Relaxed structures: In0.5Al0.1875Ga0.3125As/AlAs0.5625Sb0.4375 on InP(001)

Each layer is strained to the substrate's lattice, and an alloy is one quasirandom cell.

A superlattice of the two layers (Al28As39Ga6In14Sb9), relaxed in r2SCAN:
96
Lattice="8.3226 0 0 0 8.3226 0 0 0 35.1684" pbc="T T T"
In 8.291 8.311 0.638
In 4.192 0.068 0.707
Ga 4.158 4.111 0.698
In 0.001 4.167 0.685
As 2.184 4.141 2.131
As 2.061 0.015 2.202
As 6.136 4.235 2.173
As 6.26 8.24 2.299
In 6.225 2.117 3.735
In 2.122 6.216 3.715
Al 6.205 6.201 3.675
In 2.106 2.105 3.753
As 8.209 6.13 5.109
As 4.282 6.242 5.224
As 8.321 2.182 5.276
As 4.171 2.071 5.354
Ga 4.195 4.192 6.639
Ga 8.286 4.203 6.638
Ga 4.204 8.285 6.66
In 8.287 8.273 6.651
As 2.081 4.275 7.951
As 6.238 4.175 8.059
As 2.191 8.214 8.061
As 6.136 0 8.171
In 2.115 2.12 9.466
Ga 6.202 2.123 9.471
Al 2.119 6.208 9.461
Al 6.212 6.216 9.47
As 0.002 6.245 10.742
As 8.21 2.076 10.865
As 4.17 6.13 10.863
As 4.271 2.187 10.989
Ga 4.214 4.205 12.4
In 8.271 4.201 12.376
In 4.198 8.278 12.392
In 8.279 8.28 12.393
As 2.175 4.171 13.76
As 6.148 4.283 13.939
As 2.079 8.316 13.902
As 6.236 8.195 14.029
In 2.117 2.134 15.383
In 6.212 2.099 15.414
In 2.095 6.189 15.413
Al 6.222 6.218 15.474
As 0.016 2.118 16.936
As 8.242 6.2 16.911
As 4.15 2.102 17.026
As 4.236 6.212 16.951
Al 0.069 0.006 18.206
Al 8.305 4.152 18.328
Al 4.083 8.301 18.281
Al 4.178 4.175 18.374
As 2.062 4.161 19.682
As 2.05 8.32 19.669
Sb 6.264 0.008 19.754
As 6.263 4.139 19.763
Al 1.999 6.238 21.029
Al 2.067 2.085 21.066
Al 6.352 6.136 21.199
Al 6.248 2.172 21.256
As 0.063 2.096 22.536
As 4.091 2.099 22.53
As 0.076 6.225 22.563
Sb 4.115 6.232 22.601
Al 0.103 0.011 23.909
Al 0.119 4.149 23.93
Al 4.046 0.137 24.026
Al 4.029 4.032 24.05
As 2.035 0.042 25.455
Sb 6.274 0.048 25.45
As 2.031 4.12 25.465
Sb 6.275 4.117 25.458
Al 2.065 6.231 26.775
Al 1.973 2.093 26.893
Al 6.241 6.249 26.987
Al 6.381 2.077 27.11
As 0.086 2.096 28.487
Sb 4.111 2.096 28.459
Sb 0.064 6.238 28.488
Sb 4.084 6.223 28.473
Al 4.013 0.008 30.031
Al 0.13 0.123 29.95
Al 0.041 4.049 29.993
Al 4.132 4.148 30.1
Sb 6.253 0.036 31.418
As 6.282 4.11 31.381
As 2.05 0.052 31.504
As 2.047 4.119 31.457
Al 6.361 6.117 32.804
Al 1.977 6.226 32.772
Al 2.089 2.112 32.929
Al 6.229 2.193 32.941
As 0.014 6.216 34.223
As 8.314 2.102 34.253
As 4.168 2.192 34.328
Sb 4.161 6.154 34.252
